Relaxed structures from a DFT study of a free-standing 0.41 nm diameter [110] nanowire of TaP (I41md); 4 atoms per repeat

They can include metastable forms, forms that only their symmetry keeps from distorting, and reference structures, such as a clean host or a free molecule. Many lattices were held, and may come from another functional.

A wire (2 P and 2 Ta atoms), relaxed in PBEsol:
4
Lattice="4.702 0 0 0 13.5 0 0 -6.75 11.6913" pbc="T F F"
P 1.176 1.926 5.557
P 3.526 4.825 5.557
Ta 3.527 2.551 6.134
Ta 1.175 4.198 6.134

A wire (2 P and 2 Ta atoms), relaxed in r2SCAN:
4
Lattice="4.702 0 0 0 13.5 0 0 -6.75 11.6913" pbc="T F F"
P 1.176 1.926 5.555
P 3.527 4.824 5.555
Ta 3.527 2.544 6.136
Ta 1.175 4.206 6.136

A wire (2 P and 2 Ta atoms, net moment 0.4 μB), relaxed in r2SCAN:
4
Lattice="4.702 0 0 0 13.5 0 0 -6.75 11.6913" pbc="T F F"
P 3.527 4.87 5.717
P 1.176 1.882 5.757
Ta 3.527 2.502 5.922
Ta 1.175 4.247 5.986
